Relaxed structures from a DFT study of these cases:
- a layer of atomic O on the Si-terminated NiSi2(111) surface; 5.9 O atoms/nm²
- subsurface interstitial O under the Si-terminated NiSi2(111) surface
- inward diffusion of O at the Si-terminated NiSi2(111) surface
- outward diffusion of O at the Si-terminated NiSi2(111) surface
- the transition state for diffusion of O into the Si-terminated NiSi2(111) surface

They can include metastable forms, forms that only their symmetry keeps from distorting, and reference structures, such as a clean host or a free molecule. Many lattices were held, and may come from another functional. Learned potentials proposed many of the starting structures, and made any amorphous part.

A slab (16 Ni, 3 O and 32 Si atoms), relaxed in rev-vdW-DF2 with the first 16 atoms held:
51
Lattice="7.6835 0 0 -3.8417 6.6541 0 0 0 24.5" pbc="T T F"
Si 0 2.218 5.5
Si 3.842 2.218 5.5
Si -1.921 5.545 5.5
Si 1.921 5.545 5.5
Ni 1.921 1.109 6.284
Ni 5.763 1.109 6.284
Ni 0 4.436 6.284
Ni 3.842 4.436 6.284
Si 0 0 7.068
Si 3.842 0 7.068
Si -1.921 3.327 7.068
Si 1.921 3.327 7.068
Si 1.921 1.109 8.637
Si 5.763 1.109 8.637
Si 0 4.436 8.637
Si 3.842 4.436 8.637
Ni 3.85 0.001 9.424
Ni 7.679 0.002 9.409
Ni 1.923 3.326 9.419
Ni 5.766 3.319 9.423
Si 0.006 2.216 10.238
Si 3.839 2.219 10.246
Si -1.926 5.548 10.207
Si 1.926 5.541 10.238
Si 3.842 0.006 11.791
Si 7.67 0.007 11.781
Si 1.92 3.327 11.792
Si 5.758 3.323 11.791
Ni -1.94 5.556 12.52
Ni 0.009 2.213 12.589
Ni 3.84 2.219 12.61
Ni 1.93 5.54 12.589
Si 1.927 1.093 13.427
Si 5.761 1.109 13.398
Si -0.015 4.444 13.355
Si 3.858 4.438 13.427
Si 0.023 2.199 14.942
Si -1.891 5.527 14.869
Si 1.947 5.533 14.943
Si 3.754 2.268 14.985
Ni 5.643 1.177 15.685
Ni -0.007 4.439 15.675
Ni 1.838 1.079 15.765
Ni 3.825 4.522 15.766
Si 7.603 0.046 16.563
Si -1.819 3.331 16.558
Si 1.846 3.369 16.562
Si 0.045 6.562 16.557
O 2.777 0.543 17.523
O 6.489 0.691 17.549
O 4.759 3.974 17.523

A slab (16 Ni, 3 O and 32 Si atoms), relaxed in rev-vdW-DF2 with the first 16 atoms held:
51
Lattice="7.6835 0 0 -3.8417 6.6541 0 0 0 24.5" pbc="T T F"
Si 0 2.218 5.5
Si 3.842 2.218 5.5
Si -1.921 5.545 5.5
Si 1.921 5.545 5.5
Ni 1.921 1.109 6.284
Ni 5.763 1.109 6.284
Ni 0 4.436 6.284
Ni 3.842 4.436 6.284
Si 0 0 7.068
Si 3.842 0 7.068
Si -1.921 3.327 7.068
Si 1.921 3.327 7.068
Si 1.921 1.109 8.637
Si 5.763 1.109 8.637
Si 0 4.436 8.637
Si 3.842 4.436 8.637
Ni 0.006 0.002 9.432
Ni -1.925 3.333 9.426
Ni 1.915 3.322 9.407
Ni 0.005 6.65 9.412
Si -0.006 2.226 10.241
Si 3.835 2.212 10.203
Si 1.925 5.538 10.203
Si -1.902 5.556 10.234
Si 0.028 0.04 11.809
Si -1.898 3.343 11.804
Si 1.899 3.315 11.779
Si 0.046 6.65 11.801
Ni 3.821 2.206 12.502
Ni 1.951 5.532 12.509
Ni -0.014 2.256 12.57
Ni -1.857 5.604 12.563
Si 3.89 4.442 13.187
Si 5.79 1.104 13.369
Si 1.864 1.169 13.43
Si 0.062 4.432 13.476
Si 3.774 2.063 14.898
Si 2.196 5.416 14.877
Si -1.828 5.618 14.972
Ni 4.19 4.184 15.401
Ni 5.564 0.816 15.586
Ni 1.839 1.178 15.755
Ni 0.198 4.599 15.781
Si 2.061 3.369 16.473
Si 3.645 0.039 16.559
Si -0.112 0.736 16.746
Si -1.583 3.563 16.812
O 6.461 1.948 17.204
Si 3.835 4.628 17.545
O 3.586 6.212 17.947
O 5.251 4.06 18.213

A slab (16 Ni, 3 O and 32 Si atoms), relaxed in rev-vdW-DF2 with the first 16 atoms held:
51
Lattice="7.6835 0 0 -3.8417 6.6541 0 0 0 24.5" pbc="T T F"
Si 0 2.218 5.5
Si 3.842 2.218 5.5
Si -1.921 5.545 5.5
Si 1.921 5.545 5.5
Ni 1.921 1.109 6.284
Ni 5.763 1.109 6.284
Ni 0 4.436 6.284
Ni 3.842 4.436 6.284
Si 0 0 7.068
Si 3.842 0 7.068
Si -1.921 3.327 7.068
Si 1.921 3.327 7.068
Si 1.921 1.109 8.637
Si 5.763 1.109 8.637
Si 0 4.436 8.637
Si 3.842 4.436 8.637
Ni -0.001 0.004 9.414
Ni 1.924 3.325 9.408
Ni 5.759 3.321 9.392
Ni 3.845 0.012 9.47
Si -0.004 2.226 10.198
Si -1.931 5.528 10.222
Si 1.935 5.533 10.243
Si 3.845 2.246 10.262
Si 3.848 0.005 11.843
Si 1.935 3.333 11.778
Si 5.756 3.319 11.766
Si 3.838 6.639 11.775
Ni 0.002 2.226 12.509
Ni -1.942 5.501 12.548
Ni 3.85 2.279 12.644
Ni 1.948 5.517 12.592
Si 1.914 1.089 13.242
Si 5.771 1.099 13.318
Si 0 4.441 13.387
Si 3.84 4.476 13.631
Si -0.019 2.201 14.847
Si 1.918 5.547 15.028
Si -1.946 5.573 14.956
Si 3.821 2.398 15.145
Ni 1.945 1.149 15.449
Ni 5.669 1.118 15.523
Ni -0.021 4.379 15.676
Ni 3.847 4.555 16.086
Si -0.075 6.607 16.377
Si -1.803 3.23 16.578
Si 1.805 3.225 16.603
Si 0.153 1.037 17.223
O 3.972 6.115 17.448
O 6.361 1.846 17.54
O 1.286 2.134 17.844

A slab (16 Ni, 3 O and 32 Si atoms), relaxed in rev-vdW-DF2 with the first 16 atoms held:
51
Lattice="7.6835 0 0 -3.8417 6.6541 0 0 0 24.5" pbc="T T F"
Si 0 2.218 5.5
Si 3.842 2.218 5.5
Si -1.921 5.545 5.5
Si 1.921 5.545 5.5
Ni 1.921 1.109 6.284
Ni 5.763 1.109 6.284
Ni 0 4.436 6.284
Ni 3.842 4.436 6.284
Si 0 0 7.068
Si 3.842 0 7.068
Si -1.921 3.327 7.068
Si 1.921 3.327 7.068
Si 1.921 1.109 8.637
Si 5.763 1.109 8.637
Si 0 4.436 8.637
Si 3.842 4.436 8.637
Ni -0.001 0.002 9.42
Ni 3.845 0.002 9.448
Ni -1.919 3.325 9.421
Ni 1.92 3.326 9.39
Si 0.008 2.222 10.215
Si 3.834 2.236 10.241
Si -1.923 5.544 10.245
Si 1.933 5.529 10.24
Si 3.86 0.01 11.819
Si 1.921 3.327 11.764
Si -1.923 3.353 11.79
Si -3.82 6.639 11.79
Ni 0.011 2.223 12.534
Ni 3.833 2.272 12.585
Ni 1.964 5.509 12.583
Ni -1.906 5.554 12.585
Si 5.757 1.104 13.268
Si 1.933 1.109 13.402
Si 0.006 4.445 13.401
Si 3.883 4.46 13.578
Si -0.05 2.189 14.856
Si 3.792 2.262 14.995
Si -1.936 5.537 15.045
Si 1.933 5.481 14.994
Ni 5.685 1.065 15.484
Ni 1.856 1.123 15.702
Ni -0.021 4.374 15.7
Ni 3.796 4.412 15.989
Si -0.014 6.647 16.435
Si 1.813 3.266 16.473
Si -0.027 0.635 16.954
Si -1.387 2.985 16.951
O 4.855 3.489 17.402
O 3.52 5.79 17.401
O -0.632 1.855 17.951

A slab (16 Ni, 3 O and 32 Si atoms), relaxed in rev-vdW-DF2 with the first 16 atoms held:
51
Lattice="7.6835 0 0 -3.8417 6.6541 0 0 0 24.5" pbc="T T F"
Si 0 2.218 5.5
Si 3.842 2.218 5.5
Si -1.921 5.545 5.5
Si 1.921 5.545 5.5
Ni 1.921 1.109 6.284
Ni 5.763 1.109 6.284
Ni 0 4.436 6.284
Ni 3.842 4.436 6.284
Si 0 0 7.068
Si 3.842 0 7.068
Si -1.921 3.327 7.068
Si 1.921 3.327 7.068
Si 1.921 1.109 8.637
Si 5.763 1.109 8.637
Si 0 4.436 8.637
Si 3.842 4.436 8.637
Ni 1.917 3.342 9.407
Ni 5.761 3.32 9.391
Ni 3.84 6.645 9.435
Ni 3.856 0.001 9.461
Si 0 2.222 10.196
Si 3.833 2.238 10.224
Si -1.916 5.526 10.227
Si 1.932 5.535 10.29
Si 5.762 3.303 11.739
Si 3.867 0.003 11.844
Si 1.904 3.348 11.771
Si 3.845 6.617 11.804
Ni -0.008 2.209 12.491
Ni 3.82 2.281 12.55
Ni -1.895 5.491 12.548
Ni 1.943 5.523 12.713
Si 1.907 1.074 13.272
Si 5.721 1.133 13.35
Si -0.015 4.388 13.441
Si 3.901 4.42 13.506
Si 0.008 2.18 14.842
Si 3.712 2.273 14.927
Si -1.924 5.356 14.997
Si 2.066 5.146 15.085
Ni 1.841 0.966 15.532
Ni 5.55 1.313 15.606
Ni 0.076 4.332 15.813
O 2.748 6.319 16.084
Si -0.111 6.616 16.301
Ni 4.757 3.767 16.471
Si 2.031 3.1 16.561
Si 0.327 0.028 16.986
Si -1.022 2.619 17.134
O 4.558 5.275 17.669
O -0.274 1.311 17.917

A slab (16 Ni, 3 O and 32 Si atoms), relaxed in rev-vdW-DF2 with the first 16 atoms held:
51
Lattice="7.6835 0 0 -3.8417 6.6541 0 0 0 24.5" pbc="T T F"
Si 0 2.218 5.5
Si 3.842 2.218 5.5
Si -1.921 5.545 5.5
Si 1.921 5.545 5.5
Ni 1.921 1.109 6.284
Ni 5.763 1.109 6.284
Ni 0 4.436 6.284
Ni 3.842 4.436 6.284
Si 0 0 7.068
Si 3.842 0 7.068
Si -1.921 3.327 7.068
Si 1.921 3.327 7.068
Si 1.921 1.109 8.637
Si 5.763 1.109 8.637
Si 0 4.436 8.637
Si 3.842 4.436 8.637
Ni 3.871 0.022 9.406
Ni 1.917 3.318 9.407
Ni 5.745 3.325 9.44
Ni 3.831 6.645 9.435
Si -0.013 2.214 10.211
Si -1.891 5.565 10.174
Si 3.821 2.224 10.275
Si 1.916 5.518 10.254
Si 3.899 0.029 11.767
Si 1.865 3.282 11.773
Si 5.723 3.345 11.808
Si 3.837 6.624 11.802
Ni -0.065 2.2 12.542
Ni -1.822 5.614 12.457
Ni 1.919 5.463 12.633
Ni 3.784 2.246 12.687
Si 3.88 4.46 13.246
Si 5.707 1.054 13.3
Si 1.839 1.14 13.442
Si -0.036 4.378 13.432
O 4.479 4.848 14.798
Si -1.742 5.676 14.821
Si -0.241 2.12 14.88
Si 1.717 5.284 15.133
Si 3.575 2.129 15.196
Ni 5.476 0.877 15.497
Ni 1.603 1.046 15.778
Ni -0.256 4.25 15.803
Ni 3.486 4.099 16.367
Si -0.234 6.509 16.597
Si 1.561 3.124 16.692
Si 5.775 2.908 16.772
Si 7.42 0.438 17.009
O 3.554 5.621 17.623
O 6.438 1.63 17.737

A slab (16 Ni, 3 O and 32 Si atoms), relaxed in rev-vdW-DF2 with the first 16 atoms held:
51
Lattice="7.6835 0 0 -3.8417 6.6541 0 0 0 24.5" pbc="T T F"
Si 0 2.218 5.5
Si 3.842 2.218 5.5
Si -1.921 5.545 5.5
Si 1.921 5.545 5.5
Ni 1.921 1.109 6.284
Ni 5.763 1.109 6.284
Ni 0 4.436 6.284
Ni 3.842 4.436 6.284
Si 0 0 7.068
Si 3.842 0 7.068
Si -1.921 3.327 7.068
Si 1.921 3.327 7.068
Si 1.921 1.109 8.637
Si 5.763 1.109 8.637
Si 0 4.436 8.637
Si 3.842 4.436 8.637
Ni -0.002 0.011 9.434
Ni -1.921 3.339 9.435
Ni 1.919 3.335 9.411
Ni 0.005 6.62 9.399
Si 0.004 2.239 10.235
Si 3.837 2.186 10.158
Si 1.933 5.537 10.255
Si -1.923 5.559 10.254
Si 0.004 0.06 11.803
Si 1.927 3.313 11.784
Si -1.926 3.359 11.8
Si 0.03 6.587 11.768
Ni 3.839 2.128 12.43
Ni -0.01 2.288 12.594
Ni 1.973 5.507 12.641
Ni -1.937 5.613 12.628
Si 3.893 4.393 13.193
Si 5.779 1.108 13.339
Si 1.902 1.182 13.427
Si -0.028 4.523 13.469
Si 3.884 2.023 14.815
O 4.153 3.716 14.766
Si 0.01 2.366 14.948
Si 1.979 5.645 15.079
Si -1.873 5.817 15.117
Ni 5.8 1.18 15.62
Ni 1.96 1.387 15.777
Ni -0.019 4.566 15.78
Ni 3.954 4.799 16.274
Si 3.908 0.137 16.544
Si 1.889 3.524 16.571
Si -1.46 3.076 16.97
Si 0.077 0.842 17.08
O 3.871 5.999 17.687
O -0.533 2.088 18.042

A slab (16 Ni, 3 O and 32 Si atoms), relaxed in rev-vdW-DF2 with the first 16 atoms held:
51
Lattice="7.6835 0 0 -3.8417 6.6541 0 0 0 24.5" pbc="T T F"
Si 0 2.218 5.5
Si 3.842 2.218 5.5
Si -1.921 5.545 5.5
Si 1.921 5.545 5.5
Ni 1.921 1.109 6.284
Ni 5.763 1.109 6.284
Ni 0 4.436 6.284
Ni 3.842 4.436 6.284
Si 0 0 7.068
Si 3.842 0 7.068
Si -1.921 3.327 7.068
Si 1.921 3.327 7.068
Si 1.921 1.109 8.637
Si 5.763 1.109 8.637
Si 0 4.436 8.637
Si 3.842 4.436 8.637
Ni 1.914 3.345 9.41
Ni 5.761 3.324 9.394
Ni 3.84 6.65 9.429
Ni 0.02 6.643 9.45
Si -0.005 2.223 10.211
Si 3.831 2.229 10.202
Si -1.916 5.532 10.231
Si 1.941 5.538 10.307
Si 5.747 3.31 11.749
Si 1.892 3.35 11.782
Si 0.039 6.643 11.829
Si 3.848 6.619 11.807
Ni -0.034 2.21 12.519
Ni 3.802 2.254 12.503
Ni -1.886 5.507 12.554
Ni 1.979 5.525 12.754
Si 1.882 1.086 13.274
Si 5.697 1.145 13.39
Si -0.001 4.406 13.444
Si 3.935 4.39 13.529
Si 3.671 2.156 14.829
Si -0.046 2.252 14.879
Si -1.877 5.43 14.98
Si 2.083 5.241 15.119
Ni 1.798 1.016 15.529
Ni 5.52 1.406 15.662
Ni 0.086 4.418 15.798
Ni 4.066 4.093 15.897
O 2.679 6.451 16.127
Si 3.697 0.027 16.395
Si 1.916 3.13 16.504
Si 0.312 0.056 16.98
Si -1.013 2.65 17.258
O 4.478 5.215 17.491
O -0.195 1.322 17.963

A slab (16 Ni, 3 O and 32 Si atoms), relaxed in rev-vdW-DF2 with the first 16 atoms held:
51
Lattice="7.6835 0 0 -3.8417 6.6541 0 0 0 24.5" pbc="T T F"
Si 0 2.218 5.5
Si 3.842 2.218 5.5
Si -1.921 5.545 5.5
Si 1.921 5.545 5.5
Ni 1.921 1.109 6.284
Ni 5.763 1.109 6.284
Ni 0 4.436 6.284
Ni 3.842 4.436 6.284
Si 0 0 7.068
Si 3.842 0 7.068
Si -1.921 3.327 7.068
Si 1.921 3.327 7.068
Si 1.921 1.109 8.637
Si 5.763 1.109 8.637
Si 0 4.436 8.637
Si 3.842 4.436 8.637
Ni -1.898 3.33 9.385
Ni 1.923 3.331 9.376
Ni 3.825 6.65 9.431
Ni 3.826 0.019 9.526
Si 0.052 2.212 10.209
Si 3.859 2.285 10.286
Si -1.99 5.498 10.277
Si 1.925 5.51 10.255
Si -1.793 3.225 11.697
Si 1.977 3.403 11.792
Si -0.126 6.315 11.793
Si 3.795 6.602 11.79
Ni 0.13 2.215 12.534
Ni -2.172 5.251 12.637
Ni 1.847 5.6 12.632
Ni 4.003 2.623 12.688
O 3.097 0.881 12.789
Si 5.811 1.19 13.242
Si -0.095 4.41 13.437
Si 1.592 0.823 13.554
Si 3.652 4.526 13.834
Si -0.179 2.291 14.898
Si -2.103 5.575 15.13
Si 1.781 5.565 15.09
Si 3.675 2.425 15.203
Ni 5.522 1.128 15.458
Ni -0.163 4.461 15.731
Ni 1.699 1.239 15.754
Ni 3.755 4.52 16.21
Si 3.669 0.056 16.458
Si 1.716 3.377 16.601
Si 5.836 3.124 16.712
Si -0.339 0.747 17.001
O 3.552 5.926 17.62
O -1.14 2.006 17.832

A slab (16 Ni, 3 O and 32 Si atoms), relaxed in rev-vdW-DF2 with the first 16 atoms held:
51
Lattice="7.6835 0 0 -3.8417 6.6541 0 0 0 24.5" pbc="T T F"
Si 0 2.218 5.5
Si 3.842 2.218 5.5
Si -1.921 5.545 5.5
Si 1.921 5.545 5.5
Ni 1.921 1.109 6.284
Ni 5.763 1.109 6.284
Ni 0 4.436 6.284
Ni 3.842 4.436 6.284
Si 0 0 7.068
Si 3.842 0 7.068
Si -1.921 3.327 7.068
Si 1.921 3.327 7.068
Si 1.921 1.109 8.637
Si 5.763 1.109 8.637
Si 0 4.436 8.637
Si 3.842 4.436 8.637
Ni 1.848 3.363 9.297
Ni -1.893 3.304 9.487
Ni -3.823 6.64 9.453
Ni 0.029 6.65 9.526
Si 3.827 2.239 9.929
Si 0.042 2.176 10.271
Si -1.876 5.507 10.323
Si 1.976 5.532 10.29
O 3.307 2.679 11.47
Si 1.802 3.417 11.658
Si -3.665 6.54 11.843
Si -1.706 3.222 11.944
Si 0.181 6.568 11.982
Ni 0.281 2.115 12.645
Ni -1.782 5.444 12.69
Ni 2.138 5.379 12.704
Ni 4.203 2.068 13.087
Si 6.09 0.935 13.374
Si 0.123 4.374 13.508
Si 2.123 1.019 13.616
Si 4.03 4.346 13.799
Si 0.052 2.166 14.982
Si 2.018 5.404 15.12
Si -1.883 5.572 15.126
Si 3.871 2.264 15.368
Ni 5.739 0.969 15.562
Ni 0.022 4.353 15.796
Ni 1.888 1.124 15.935
Ni 3.967 4.427 16.186
Si 0.021 6.556 16.576
Si 1.916 3.289 16.693
Si -1.633 2.998 16.756
Si -0.07 0.621 17.12
O 3.709 5.769 17.659
O -0.975 1.848 17.884

A slab (16 Ni, 3 O and 32 Si atoms), relaxed in rev-vdW-DF2 with the first 16 atoms held:
51
Lattice="7.6835 0 0 -3.8417 6.6541 0 0 0 24.5" pbc="T T F"
Si 0 2.218 5.5
Si 3.842 2.218 5.5
Si -1.921 5.545 5.5
Si 1.921 5.545 5.5
Ni 1.921 1.109 6.284
Ni 5.763 1.109 6.284
Ni 0 4.436 6.284
Ni 3.842 4.436 6.284
Si 0 0 7.068
Si 3.842 0 7.068
Si -1.921 3.327 7.068
Si 1.921 3.327 7.068
Si 1.921 1.109 8.637
Si 5.763 1.109 8.637
Si 0 4.436 8.637
Si 3.842 4.436 8.637
Ni 3.944 0.06 9.32
Ni 1.919 3.32 9.403
Ni -1.917 3.353 9.461
Ni -3.82 6.649 9.465
Si -0.022 2.212 10.26
Si 3.818 2.233 10.279
Si 1.92 5.513 10.272
Si -2.32 5.316 10.565
O -0.88 6.161 10.856
Si 1.765 3.228 11.804
Si 5.558 3.207 11.916
Si 3.645 6.543 11.915
Si -0.294 6.483 12.411
Ni -0.169 2.135 12.608
Ni 3.609 2.113 12.717
Ni 1.719 5.389 12.681
Ni -2.322 5.309 12.97
Si 5.596 1.001 13.347
Si 1.646 0.972 13.566
Si -0.251 4.281 13.577
Si 3.55 4.237 13.849
Si -0.289 2.077 14.996
Si 3.556 2.109 15.249
Si 1.708 5.292 15.183
Si -2.244 5.374 15.313
Ni 5.433 0.863 15.557
Ni 1.572 0.991 15.856
Ni -0.266 4.23 15.874
Ni 3.636 4.2 16.276
Si -0.283 6.472 16.568
Si 1.584 3.105 16.704
Si 5.758 2.836 16.847
Si 7.279 0.444 17.084
O 3.438 5.607 17.683
O 6.481 1.696 17.936

A slab (16 Ni, 3 O and 32 Si atoms), relaxed in rev-vdW-DF2 with the first 16 atoms held:
51
Lattice="7.6835 0 0 -3.8417 6.6541 0 0 0 24.5" pbc="T T F"
Si 0 2.218 5.5
Si 3.842 2.218 5.5
Si -1.921 5.545 5.5
Si 1.921 5.545 5.5
Ni 1.921 1.109 6.284
Ni 5.763 1.109 6.284
Ni 0 4.436 6.284
Ni 3.842 4.436 6.284
Si 0 0 7.068
Si 3.842 0 7.068
Si -1.921 3.327 7.068
Si 1.921 3.327 7.068
Si 1.921 1.109 8.637
Si 5.763 1.109 8.637
Si 0 4.436 8.637
Si 3.842 4.436 8.637
Ni -1.924 3.338 9.416
Ni 1.887 3.329 9.371
Ni -3.826 6.65 9.44
Ni 3.857 0.018 9.489
Si -0.041 2.214 10.23
Si 3.811 2.286 10.268
Si -1.911 5.537 10.263
Si 2.007 5.481 10.275
Si 1.834 3.203 11.688
Si 0.17 6.287 11.743
Si -1.934 3.456 11.835
Si -3.726 6.621 11.8
O 4.677 0.918 12.601
Ni -0.071 2.244 12.567
Ni 3.718 2.626 12.683
Ni 2.23 5.224 12.656
Ni -1.783 5.672 12.65
Si 6.126 0.799 13.445
Si 1.941 1.238 13.438
Si 0.109 4.441 13.463
Si 4.142 4.529 13.806
Si 0.067 2.299 14.932
Si 2.094 5.493 15.084
Si -1.775 5.703 15.106
Si 3.962 2.404 15.168
Ni 5.795 1.085 15.57
Ni 1.975 1.275 15.767
Ni 0.102 4.482 15.761
Ni 4.081 4.518 16.172
Si 3.927 0.071 16.499
Si 2.022 3.395 16.608
Si -1.538 3.104 16.776
Si 0.028 0.75 17.041
O 3.914 5.905 17.603
O -0.795 1.986 17.883

A slab (16 Ni, 3 O and 32 Si atoms), relaxed in rev-vdW-DF2 with the first 16 atoms held:
51
Lattice="7.6835 0 0 -3.8417 6.6541 0 0 0 24.5" pbc="T T F"
Si 0 2.218 5.5
Si 3.842 2.218 5.5
Si -1.921 5.545 5.5
Si 1.921 5.545 5.5
Ni 1.921 1.109 6.284
Ni 5.763 1.109 6.284
Ni 0 4.436 6.284
Ni 3.842 4.436 6.284
Si 0 0 7.068
Si 3.842 0 7.068
Si -1.921 3.327 7.068
Si 1.921 3.327 7.068
Si 1.921 1.109 8.637
Si 5.763 1.109 8.637
Si 0 4.436 8.637
Si 3.842 4.436 8.637
Ni 1.916 3.325 9.394
Ni 5.762 3.326 9.401
Ni 3.83 6.648 9.43
Ni 0.008 6.648 9.465
Si -0.003 2.222 10.205
Si 3.84 2.238 10.234
Si -1.93 5.54 10.241
Si 1.932 5.518 10.269
Si 3.889 0.017 11.838
Si 1.926 3.334 11.756
Si -1.908 3.383 11.764
Si -3.832 6.65 11.799
Ni -0.002 2.252 12.513
Ni 3.871 2.309 12.564
Ni -1.904 5.587 12.582
Ni 1.976 5.483 12.652
Si 5.786 1.123 13.268
Si 1.943 1.188 13.341
Si -0.016 4.454 13.438
Si 3.933 4.47 13.664
Si -0.011 2.219 14.867
Si 3.999 2.261 14.926
Si -1.924 5.689 14.938
Si 1.917 5.458 15.042
Ni 5.772 0.937 15.506
Ni 1.945 1.239 15.632
Ni -0.269 4.433 15.75
Ni 4.577 4.165 16.245
O 1.689 4.346 16.326
Si 3.802 0.056 16.35
Si 0.037 0.522 16.852
Si -1.435 2.775 16.872
Si 2.651 3.035 16.86
O 4.117 5.705 17.438
O -0.536 1.753 17.9

A slab (16 Ni, 3 O and 32 Si atoms), relaxed in rev-vdW-DF2 with the first 16 atoms held:
51
Lattice="7.6835 0 0 -3.8417 6.6541 0 0 0 24.5" pbc="T T F"
Si 0 2.218 5.5
Si 3.842 2.218 5.5
Si -1.921 5.545 5.5
Si 1.921 5.545 5.5
Ni 1.921 1.109 6.284
Ni 5.763 1.109 6.284
Ni 0 4.436 6.284
Ni 3.842 4.436 6.284
Si 0 0 7.068
Si 3.842 0 7.068
Si -1.921 3.327 7.068
Si 1.921 3.327 7.068
Si 1.921 1.109 8.637
Si 5.763 1.109 8.637
Si 0 4.436 8.637
Si 3.842 4.436 8.637
Ni -1.908 3.333 9.421
Ni 1.917 3.324 9.387
Ni -0.002 6.651 9.398
Ni 3.839 6.653 9.453
Si 0.014 2.219 10.249
Si 3.843 2.225 10.198
Si 1.914 5.53 10.228
Si -1.914 5.554 10.26
Si 3.851 0.026 11.768
Si 1.944 3.306 11.773
Si -1.891 3.352 11.809
Si 3.845 6.629 11.865
Ni 3.876 2.25 12.471
Ni 1.891 5.502 12.536
Ni 0.042 2.208 12.577
Ni -1.883 5.579 12.592
Si 5.727 1.127 13.313
Si -0.024 4.418 13.435
Si 2.064 1.16 13.466
Si 3.876 4.382 13.479
Si 0.105 2.151 14.901
Si 1.846 5.527 14.868
Si -1.863 5.588 15.003
Ni 5.872 1.036 15.547
Ni 3.799 4.715 15.728
Ni 2.086 1.194 15.798
Ni -0.037 4.352 15.807
Si 4.15 2.428 16.176
Si 1.927 3.42 16.356
Si 0.097 6.577 16.456
Si 0.293 0.592 17.06
Si -1.166 2.869 17.121
O 3.847 5.726 17.439
O 4.931 2.944 17.633
O -0.338 1.769 18.085

A slab (16 Ni, 3 O and 32 Si atoms), relaxed in rev-vdW-DF2 with the first 16 atoms held:
51
Lattice="7.6835 0 0 -3.8417 6.6541 0 0 0 24.5" pbc="T T F"
Si 0 2.218 5.5
Si 3.842 2.218 5.5
Si -1.921 5.545 5.5
Si 1.921 5.545 5.5
Ni 1.921 1.109 6.284
Ni 5.763 1.109 6.284
Ni 0 4.436 6.284
Ni 3.842 4.436 6.284
Si 0 0 7.068
Si 3.842 0 7.068
Si -1.921 3.327 7.068
Si 1.921 3.327 7.068
Si 1.921 1.109 8.637
Si 5.763 1.109 8.637
Si 0 4.436 8.637
Si 3.842 4.436 8.637
Ni -1.907 3.322 9.413
Ni 1.91 3.318 9.402
Ni 3.835 6.647 9.424
Ni 3.848 0.014 9.454
Si 0.003 2.204 10.238
Si 3.84 2.256 10.232
Si -1.92 5.54 10.226
Si 1.923 5.52 10.25
Si 3.84 0.052 11.804
Si 1.893 3.32 11.768
Si -1.891 3.352 11.769
Si 3.845 6.618 11.789
Ni 0.003 2.162 12.595
Ni 3.853 2.361 12.57
Ni 1.918 5.504 12.611
Ni -1.885 5.568 12.559
Si 5.693 1.089 13.256
Si 1.99 1.135 13.382
Si -0.023 4.392 13.393
Si 3.896 4.568 13.546
Si -0.341 2.095 14.854
Si 3.734 2.493 14.944
Si 1.81 5.318 15
Si -1.849 5.44 14.994
Ni 5.138 0.845 15.452
Ni 2.273 0.996 15.68
Ni -0.066 4.109 15.729
O 0.266 0.869 15.866
Ni 3.854 4.505 15.967
Si 1.93 3.216 16.514
Si 5.749 2.953 16.634
Si -0.114 6.195 16.714
Si 6.755 0.406 17.013
O 3.423 5.678 17.612
O 6.35 1.825 17.822

A slab (16 Ni, 3 O and 32 Si atoms), relaxed in rev-vdW-DF2 with the first 16 atoms held:
51
Lattice="7.6835 0 0 -3.8417 6.6541 0 0 0 24.5" pbc="T T F"
Si 0 2.218 5.5
Si 3.842 2.218 5.5
Si -1.921 5.545 5.5
Si 1.921 5.545 5.5
Ni 1.921 1.109 6.284
Ni 5.763 1.109 6.284
Ni 0 4.436 6.284
Ni 3.842 4.436 6.284
Si 0 0 7.068
Si 3.842 0 7.068
Si -1.921 3.327 7.068
Si 1.921 3.327 7.068
Si 1.921 1.109 8.637
Si 5.763 1.109 8.637
Si 0 4.436 8.637
Si 3.842 4.436 8.637
Ni 0.002 0.009 9.434
Ni 3.843 0.007 9.399
Ni -1.916 3.322 9.449
Ni 1.915 3.317 9.407
Si 3.83 2.218 10.23
Si 1.916 5.536 10.202
Si -1.91 5.553 10.225
Si 0.006 2.221 10.263
Si 0.015 0.019 11.798
Si 3.849 0.008 11.758
Si -1.926 3.337 11.825
Si 1.9 3.32 11.782
Ni 1.927 5.533 12.507
Ni 0 2.235 12.641
Ni 3.805 2.222 12.57
Ni -1.888 5.572 12.552
Si 5.75 1.1 13.274
Si 3.865 4.473 13.332
Si 0.01 4.47 13.397
Si 1.905 1.113 13.456
Si 3.806 2.287 14.945
Si 1.899 5.502 14.924
Si -1.906 5.618 15.011
Si 0.014 2.259 15.092
Ni 5.593 1.064 15.494
Ni 3.87 4.486 15.587
Ni -0.009 4.418 15.692
Ni 2.039 1.177 15.767
O -0.069 1.112 16.449
Si 5.696 3.39 16.407
Si 2.032 3.457 16.475
Si 0.041 6.597 16.539
Si 6.428 1.075 17.725
O 5.965 2.674 17.912
O 2.662 6.636 18.804

A slab (16 Ni, 3 O and 32 Si atoms), relaxed in rev-vdW-DF2 with the first 16 atoms held:
51
Lattice="7.6835 0 0 -3.8417 6.6541 0 0 0 24.5" pbc="T T F"
Si 0 2.218 5.5
Si 3.842 2.218 5.5
Si -1.921 5.545 5.5
Si 1.921 5.545 5.5
Ni 1.921 1.109 6.284
Ni 5.763 1.109 6.284
Ni 0 4.436 6.284
Ni 3.842 4.436 6.284
Si 0 0 7.068
Si 3.842 0 7.068
Si -1.921 3.327 7.068
Si 1.921 3.327 7.068
Si 1.921 1.109 8.637
Si 5.763 1.109 8.637
Si 0 4.436 8.637
Si 3.842 4.436 8.637
Ni 0.001 0.004 9.41
Ni 3.845 0.002 9.441
Ni -1.917 3.326 9.41
Ni 1.915 3.323 9.399
Si 0.002 2.219 10.217
Si 3.837 2.227 10.216
Si -1.922 5.545 10.212
Si 1.926 5.536 10.216
Si 0.011 0.007 11.793
Si -1.91 3.332 11.793
Si 1.906 3.318 11.792
Si -0.002 6.652 11.837
Ni -0.002 2.217 12.521
Ni 3.832 2.236 12.516
Ni -1.918 5.546 12.511
Ni 1.932 5.527 12.516
Si 5.769 1.112 13.258
Si 1.904 1.133 13.391
Si 0.013 4.409 13.391
Si 3.86 4.446 13.388
Si 3.913 2.252 14.946
Si -1.902 5.555 14.936
Si 1.986 5.589 14.946
Ni 5.896 1.186 15.503
Ni 2.012 1.096 15.666
Ni 0.034 4.521 15.666
Ni 3.889 4.463 15.693
Si 1.937 3.336 16.301
Si 3.896 0.031 16.482
Si 0.096 0.055 16.504
Si -1.825 3.381 16.504
Si 5.898 1.186 17.766
O 4.48 0.367 18.046
O 7.257 0.322 18.134
O 5.829 2.795 18.134
